Relaxed structures from a DFT study of HfCl4 adsorbed on bare α-Al2O3(1-102)

They can include metastable forms and reference structures, such as a clean host or a free molecule. Learned potentials proposed many of the starting structures, and made any amorphous part.

A slab (Al60Cl4HfO90), relaxed in r2SCAN+rVV10 with the first 50 atoms held:
155
Lattice="10.7983 0 0 0.6738 11.2722 0 0 0 30" pbc="T T F"
O 1.942 0.214 5
O 6.597 0.615 5
O 8.556 2.468 5
O 2.412 2.869 5
O 4.371 4.723 5
O 9.026 5.123 5
O 10.985 6.977 5
O 4.841 7.378 5
O 6.8 9.231 5
O 0.657 9.632 5
Al 8.32 0.701 5.405
Al 1.066 1.7 5.405
Al 4.136 2.955 5.405
Al 7.68 3.955 5.405
Al 10.749 5.21 5.405
Al 3.495 6.209 5.405
Al 6.565 7.464 5.405
Al 10.109 8.464 5.405
Al 2.38 9.719 5.405
Al 5.924 10.718 5.405
O 10.227 0.906 5.92
O 4.373 1.151 5.92
O 6.042 3.16 5.92
O 10.987 3.405 5.92
O 1.858 5.415 5.92
O 6.802 5.66 5.92
O 8.472 7.669 5.92
O 2.618 7.914 5.92
O 4.287 9.924 5.92
O 9.231 10.169 5.92
Al 2.884 0.315 6.686
Al 6.163 1.457 6.686
Al 9.498 2.569 6.686
Al 1.978 3.712 6.686
Al 5.314 4.824 6.686
Al 8.592 5.966 6.686
Al 1.129 7.078 6.686
Al 4.408 8.221 6.686
Al 7.743 9.333 6.686
Al 11.021 10.475 6.686
O 7.975 1.323 7.135
O 1.775 1.754 7.135
O 3.791 3.577 7.135
O 8.389 4.008 7.135
O 10.404 5.831 7.135
O 4.204 6.263 7.135
O 6.22 8.086 7.135
O 10.818 8.517 7.135
O 2.035 10.34 7.135
O 6.633 10.772 7.135
O 5.485 1.726 8.41
O 10.093 2.149 8.41
O 1.304 3.974 8.412
O 5.909 4.408 8.408
O 7.915 6.234 8.409
O 1.726 6.661 8.41
O 3.729 8.491 8.411
O 8.341 8.918 8.411
O 10.351 10.744 8.416
O 4.148 11.173 8.412
Al 8.6 0.928 8.806
Al 1.099 2.05 8.802
Al 4.408 3.181 8.804
Al 7.721 4.306 8.804
Al 11.022 5.431 8.802
Al 3.533 6.557 8.804
Al 6.838 7.69 8.803
Al 10.153 8.822 8.805
Al 2.651 9.951 8.802
Al 5.958 11.072 8.801
O 7.096 0.096 9.493
O 1.237 0.35 9.522
O 2.912 2.346 9.514
O 7.852 2.6 9.496
O 9.527 4.601 9.495
O 3.657 4.85 9.504
O 5.338 6.858 9.495
O 10.278 7.108 9.491
O 1.16 9.121 9.509
O 6.088 9.364 9.491
Al 3.034 0.647 10.213
Al 6.358 1.773 10.184
Al 9.648 2.9 10.208
Al 2.165 4.011 10.2
Al 5.476 5.151 10.186
Al 8.776 6.277 10.185
Al 1.283 7.405 10.182
Al 4.595 8.532 10.18
Al 7.903 9.661 10.183
Al 11.209 10.79 10.223
O 4.842 0.54 10.576
O 9.464 0.976 10.593
O 0.667 2.785 10.576
O 5.271 3.228 10.569
O 7.28 5.045 10.578
O 1.092 5.47 10.575
O 3.092 7.314 10.579
O 7.697 7.734 10.573
O 9.715 9.562 10.583
O 3.514 9.994 10.577
O 6.974 1.378 11.843
O 9.391 5.885 11.845
O 0.614 7.699 11.84
O 7.219 9.947 11.844
O 2.362 0.915 11.95
O 9.011 3.191 11.886
O 2.771 3.572 11.892
O 4.784 5.444 11.85
O 5.195 8.142 11.855
O 1.033 10.419 11.918
Al 5.47 0.121 12.275
Al 8.79 1.283 12.33
Al 1.221 2.361 12.292
Al 4.6 3.505 12.293
Al 7.891 4.614 12.313
Al 0.388 5.732 12.287
Al 3.699 6.899 12.295
Al 7.013 8.001 12.3
Al 10.301 9.13 12.306
Al 2.825 10.256 12.27
O 4.737 1.807 13.004
O 0.569 4.035 13.034
O 10.584 1.545 13.124
O 6.371 3.807 13.067
O 2.207 6.072 13.05
O 7.124 6.308 13.051
O 8.803 8.305 13.066
O 2.947 8.593 13.096
O 4.588 10.556 13.061
O 9.551 10.8 13.05
Al 6.61 1.997 13.58
Al 2.415 4.296 13.57
Al 5.506 5.501 13.585
Al 9.037 6.508 13.578
Al 1.318 7.728 13.572
Al 4.856 8.757 13.6
Al 7.929 10.011 13.585
Al 3.256 0.958 13.655
Al 11.338 10.976 13.73
Al 9.709 3.264 13.772
O 6.367 0.222 13.95
O 8.316 2.088 13.988
O 4.135 4.33 13.981
O 8.776 4.762 13.972
O 10.77 6.559 13.962
O 4.616 6.987 13.979
O 6.577 8.849 13.982
O 11.232 9.188 13.967
O 2.189 2.462 14.116
O 2.319 11.243 14.236
Hf 1.388 1.397 15.755
Cl 3.879 0.84 15.868
Cl 10.727 3.4 15.903
Cl 10.083 0.134 15.967
Cl 1.633 1.477 18.094

A slab (Al60Cl4HfO90), relaxed in r2SCAN+rVV10 with the first 50 atoms held:
155
Lattice="10.7983 0 0 0.6738 11.2722 0 0 0 30" pbc="T T F"
O 1.942 0.214 5
O 6.597 0.615 5
O 8.556 2.468 5
O 2.412 2.869 5
O 4.371 4.723 5
O 9.026 5.123 5
O 10.985 6.977 5
O 4.841 7.378 5
O 6.8 9.231 5
O 0.657 9.632 5
Al 8.32 0.701 5.405
Al 1.066 1.7 5.405
Al 4.136 2.955 5.405
Al 7.68 3.955 5.405
Al 10.749 5.21 5.405
Al 3.495 6.209 5.405
Al 6.565 7.464 5.405
Al 10.109 8.464 5.405
Al 2.38 9.719 5.405
Al 5.924 10.718 5.405
O 10.227 0.906 5.92
O 4.373 1.151 5.92
O 6.042 3.16 5.92
O 10.987 3.405 5.92
O 1.858 5.415 5.92
O 6.802 5.66 5.92
O 8.472 7.669 5.92
O 2.618 7.914 5.92
O 4.287 9.924 5.92
O 9.231 10.169 5.92
Al 2.884 0.315 6.686
Al 6.163 1.457 6.686
Al 9.498 2.569 6.686
Al 1.978 3.712 6.686
Al 5.314 4.824 6.686
Al 8.592 5.966 6.686
Al 1.129 7.078 6.686
Al 4.408 8.221 6.686
Al 7.743 9.333 6.686
Al 11.021 10.475 6.686
O 7.975 1.323 7.135
O 1.775 1.754 7.135
O 3.791 3.577 7.135
O 8.389 4.008 7.135
O 10.404 5.831 7.135
O 4.204 6.263 7.135
O 6.22 8.086 7.135
O 10.818 8.517 7.135
O 2.035 10.34 7.135
O 6.633 10.772 7.135
O 5.484 1.724 8.409
O 10.098 2.15 8.409
O 1.306 3.984 8.412
O 5.908 4.407 8.408
O 7.916 6.238 8.409
O 1.723 6.666 8.416
O 3.73 8.486 8.412
O 8.341 8.915 8.412
O 10.351 10.739 8.411
O 4.148 11.167 8.412
Al 8.596 0.92 8.8
Al 1.108 2.053 8.805
Al 4.406 3.181 8.804
Al 7.716 4.307 8.802
Al 11.027 5.446 8.805
Al 3.531 6.567 8.806
Al 6.833 7.69 8.804
Al 10.153 8.818 8.802
Al 2.655 9.939 8.802
Al 5.957 11.067 8.802
O 7.095 0.092 9.49
O 1.232 0.344 9.515
O 2.911 2.342 9.504
O 7.85 2.596 9.488
O 9.528 4.609 9.486
O 3.661 4.856 9.497
O 5.339 6.86 9.5
O 10.282 7.118 9.511
O 1.16 9.119 9.522
O 6.088 9.361 9.497
Al 3.033 0.636 10.202
Al 6.349 1.768 10.176
Al 9.659 2.905 10.174
Al 2.167 4.029 10.19
Al 5.467 5.154 10.189
Al 8.777 6.28 10.185
Al 1.29 7.409 10.225
Al 4.599 8.526 10.209
Al 7.897 9.656 10.184
Al 11.218 10.782 10.212
O 4.842 0.539 10.577
O 9.46 0.961 10.572
O 0.669 2.803 10.572
O 5.272 3.223 10.573
O 7.277 5.051 10.57
O 1.087 5.487 10.587
O 3.097 7.313 10.596
O 7.699 7.736 10.584
O 9.716 9.562 10.575
O 3.506 9.982 10.576
O 6.967 1.365 11.837
O 8.982 3.198 11.834
O 9.396 5.878 11.841
O 2.332 0.897 11.894
O 2.784 3.606 11.855
O 4.804 5.446 11.858
O 0.643 7.723 11.921
O 5.192 8.156 11.886
O 7.242 9.954 11.85
O 1.014 10.368 11.95
Al 5.451 0.105 12.293
Al 8.765 1.252 12.271
Al 1.269 2.389 12.295
Al 4.603 3.5 12.299
Al 7.874 4.628 12.291
Al 0.403 5.74 12.313
Al 3.723 6.918 12.335
Al 6.988 8.009 12.308
Al 10.316 9.127 12.265
Al 2.849 10.21 12.293
O 10.571 1.571 13.002
O 4.609 10.584 13.038
O 4.731 1.792 13.054
O 6.39 3.793 13.059
O 0.539 4.035 13.074
O 2.213 6.026 13.056
O 7.154 6.301 13.056
O 8.872 8.318 13.085
O 2.958 8.563 13.128
O 9.597 10.773 13.058
Al 3.134 0.999 13.572
Al 6.622 1.986 13.574
Al 9.692 3.247 13.575
Al 2.446 4.237 13.596
Al 5.519 5.49 13.592
Al 9.028 6.494 13.571
Al 7.954 9.999 13.588
Al 1.374 7.619 13.736
Al 11.355 11.139 13.654
Al 4.871 8.78 13.777
O 8.348 2.066 13.946
O 6.393 0.216 13.966
O 2.21 2.451 13.985
O 4.169 4.315 13.985
O 8.801 4.72 13.968
O 10.737 6.548 13.97
O 4.66 6.969 13.994
O 6.639 8.823 13.97
O 2.401 11.075 14.117
O 0.622 9.254 14.242
Hf 1.95 9.825 15.759
Cl 10.238 0.327 15.867
Cl 4.428 9.705 15.906
Cl 2.054 7.374 15.974
Cl 1.889 10.085 18.097
